Relaxed structures from a DFT study of the aqueous cleavage of the Si-O bond of Si(OH)-O at a corner of the prism Si6O9, on the edge between its two triangles, whose other corners bear H (a cluster model of SiO2) by water; 3 further explicit waters

They can include metastable forms and fragments. Learned potentials proposed many of the starting structures.

The reactants' complex (14 H, 14 O and 6 Si atoms, singlet), relaxed in B3LYP-D4 in a continuum of water:
34
pbc="F F F"
O 1.928 -1.196 -1.829
Si 0.478 -0.727 -1.337
O -0.676 -1.213 -2.39
Si -2.109 -0.532 -2.822
O -3.277 -1.076 -1.816
Si -3.645 -1.096 -0.224
O -3.634 0.449 0.343
Si -2.446 1.364 1.014
O -1.712 2.219 -0.169
Si -0.926 1.924 -1.572
O -1.921 1.083 -2.573
O 0.337 0.916 -1.256
O -1.352 0.294 1.631
Si -1.05 -1.287 1.259
O -2.434 -1.86 0.587
O 0.134 -1.325 0.141
O 1.409 1.138 2.483
O 2.727 1.927 0.167
O 3.812 -0.663 -0.056
O 2.84 -1.213 2.399
H 2.702 -1.063 -1.204
H -2.457 -0.835 -4.204
H -4.933 -1.744 -0.015
H -2.96 2.263 2.04
H -0.482 3.178 -2.167
H -0.659 -2.05 2.438
H 1.838 1.496 1.668
H 0.468 1.049 2.256
H 1.988 1.797 -0.453
H 3.266 1.113 0.057
H 3.521 -0.958 0.85
H 4.728 -0.962 -0.166
H 2.253 -1.983 2.421
H 2.245 -0.426 2.497

The products' complex (14 H, 14 O and 6 Si atoms, singlet), relaxed in B3LYP-D4 in a continuum of water:
34
pbc="F F F"
O -0.759 1.71 -2.934
Si -0.431 0.513 -1.9
O 0.449 -0.624 -2.691
Si 1.918 -1.292 -2.403
O 1.728 -2.687 -1.576
Si 1.581 -3.297 -0.071
O 2.53 -2.429 0.955
Si 2.173 -1.189 1.976
O 2.323 0.219 1.162
Si 2.153 0.851 -0.33
O 2.716 -0.216 -1.445
O 0.547 1.026 -0.656
O 0.606 -1.401 2.414
Si -0.624 -2.256 1.725
O 0.043 -3.08 0.463
O -1.749 -1.258 1.112
O -1.803 -0.08 -1.289
O -2.512 0.882 2.362
O -2.124 3.638 -1.655
O -1.188 2.763 0.847
H -1.304 2.459 -2.561
H 2.643 -1.546 -3.643
H 1.956 -4.707 -0.082
H 3.056 -1.18 3.137
H 2.864 2.124 -0.4
H -1.181 -3.186 2.709
H -3.467 1.035 2.3
H -1.783 -0.587 -0.437
H -2.091 1.615 1.849
H -2.077 -0.455 1.639
H -3.087 3.533 -1.706
H -1.892 3.432 -0.72
H -0.75 3.453 1.371
H -0.463 2.22 0.477

An intermediate (14 H, 14 O and 6 Si atoms, singlet), relaxed in B3LYP-D4 in a continuum of water:
34
pbc="F F F"
O -2.189 -2.413 0.545
Si -0.916 -1.411 0.212
O 0.143 -2.165 1.36
Si 1.203 -1.729 2.493
O 2.741 -1.913 1.928
Si 3.545 -1.455 0.586
O 3.53 0.19 0.486
Si 2.475 1.227 -0.227
O 1.345 1.681 0.857
Si 0.211 0.962 1.807
O 0.973 -0.118 2.786
O -0.809 0.12 0.865
O 1.733 0.362 -1.423
Si 1.54 -1.274 -1.639
O 2.724 -1.976 -0.74
O 0.071 -1.676 -1.104
O -2.141 2.921 -0.32
O -3.92 0.892 0.145
O -2.15 -0.639 -1.074
O -0.828 1.404 -2.27
H -1.993 -3.04 1.257
H 1.086 -2.496 3.733
H 4.908 -1.973 0.613
H 3.153 2.402 -0.762
H -0.473 1.989 2.586
H 1.687 -1.63 -3.046
H -1.637 2.488 -1.046
H -2.465 3.752 -0.697
H -4.756 1.046 -0.321
H -3.384 1.715 0.007
H -1.696 0.056 -1.62
H -2.907 -0.148 -0.632
H 0.124 1.239 -2.13
H -0.926 1.611 -3.213

An intermediate (14 H, 14 O and 6 Si atoms, singlet), relaxed in B3LYP-D4 in a continuum of water:
34
pbc="F F F"
O -1.056 -3.06 0.913
Si -0.636 -1.556 0.311
O 0.468 -0.481 0.991
Si 1.905 0.191 0.682
O 1.681 1.56 -0.208
Si 1.009 1.95 -1.641
O 1.765 1.121 -2.841
Si 1.419 -0.327 -3.549
O 2.177 -1.515 -2.731
Si 2.136 -2.068 -1.173
O 2.776 -0.872 -0.221
O 0.624 -2.312 -0.701
O -0.207 -0.506 -3.393
Si -1.261 0.052 -2.257
O -0.557 1.432 -1.651
O -1.46 -0.987 -1.049
O -1.843 -0.818 1.405
O -0.704 2.351 2.923
O -2.007 1.797 0.889
O -0.875 -0.008 3.75
H -0.545 -3.772 0.501
H 2.62 0.553 1.904
H 1.095 3.392 -1.851
H 1.828 -0.34 -4.949
H 2.985 -3.26 -1.115
H -2.541 0.371 -2.886
H -2.699 -1.271 1.405
H -2.028 0.805 1.041
H -0.721 1.388 3.357
H 0.221 2.586 2.735
H -1.53 1.912 0.046
H -1.219 2.21 1.993
H -1.274 -0.408 2.922
H -1.542 -0.109 4.448

A reactant or product on its own (8 H, 11 O and 6 Si atoms, singlet), relaxed in B3LYP-D4 in a continuum of water:
25
pbc="F F F"
O -0.107 -2.319 2.014
Si -1.471 -1.446 1.977
O -2.175 -1.481 0.483
Si -2.584 -0.326 -0.606
O -2.437 1.111 0.181
Si -1.508 1.543 1.469
O -1.178 0.152 2.271
O -0.119 2.201 0.92
Si 0.952 2.147 -0.307
O 0.171 1.693 -1.682
Si -0.083 0.209 -2.343
O -1.53 -0.355 -1.853
O 1.111 -0.749 -1.742
Si 2.294 -0.534 -0.634
O 3.791 -0.71 -1.228
O 2.09 -1.692 0.498
O 2.059 0.967 -0.02
H 0.664 -2.093 1.441
H -2.377 -2.002 2.982
H -3.939 -0.521 -1.112
H -2.196 2.508 2.321
H 1.594 3.448 -0.459
H -0.041 0.256 -3.801
H 4.176 -0.037 -1.81
H 2.844 -1.972 1.041
